Relaxed structures from a DFT study of the aqueous cleavage of the Si-Br bond of Si(SiH3)3-Br (a cluster model of silicon after a halogen's etch) by OH⁻; 3 further explicit waters

They can include metastable forms and fragments. Learned potentials proposed many of the starting structures.

The reactants' complex (1 Br, 16 H, 4 O and 4 Si atoms, charge -1, singlet), relaxed in B3LYP-D4 in a continuum of water:
25
pbc="F F F"
Si 0.216 2.227 -0.365
Si 0.846 0.436 -1.741
Si 2.672 -0.82 -0.98
Si -0.913 -0.752 -2.737
Br 1.732 1.685 -3.545
O 0.439 -0.548 2.707
O -2.77 -0.088 1.012
O -0.173 -1.07 0.189
O -1.745 0.513 3.371
H 1.384 3.136 -0.223
H -0.231 1.81 0.983
H -0.882 2.976 -1.032
H 3.901 -0.488 -1.747
H 2.924 -0.531 0.455
H 2.399 -2.273 -1.136
H -2.213 -0.298 -2.18
H -0.765 -2.209 -2.484
H -0.928 -0.528 -4.206
H -0.461 -0.093 3.031
H -1.982 -0.469 0.579
H 0.117 -0.883 1.134
H 1.122 0.134 2.781
H -0.115 -2.032 0.088
H -2.433 0.141 1.938
H -2.14 0.024 4.107

The products' complex (1 Br, 16 H, 4 O and 4 Si atoms, charge -1, singlet), relaxed in B3LYP-D4 in a continuum of water:
25
pbc="F F F"
Si 1.631 -2.178 1.895
Si 0.357 -0.288 1.31
Si -1.111 0.236 3.065
Si 1.813 1.53 0.966
Br 0.983 -1.513 -2.664
O -2.025 1.312 -1.544
O -2.075 -0.544 -3.656
O -0.612 -0.591 -0.026
O 0.538 1.881 -2.646
H 2.329 -1.912 3.183
H 0.761 -3.373 2.068
H 2.657 -2.491 0.865
H -2.009 -0.909 3.371
H -0.322 0.559 4.283
H -1.952 1.413 2.719
H 2.795 1.258 -0.116
H 1.066 2.771 0.63
H 2.566 1.766 2.229
H -1.62 0.722 -0.873
H -2.692 -1.283 -3.542
H -1.194 -0.919 -3.434
H -2.19 0.703 -2.298
H -0.145 -0.92 -0.837
H 0.809 0.943 -2.7
H -0.358 1.828 -2.248
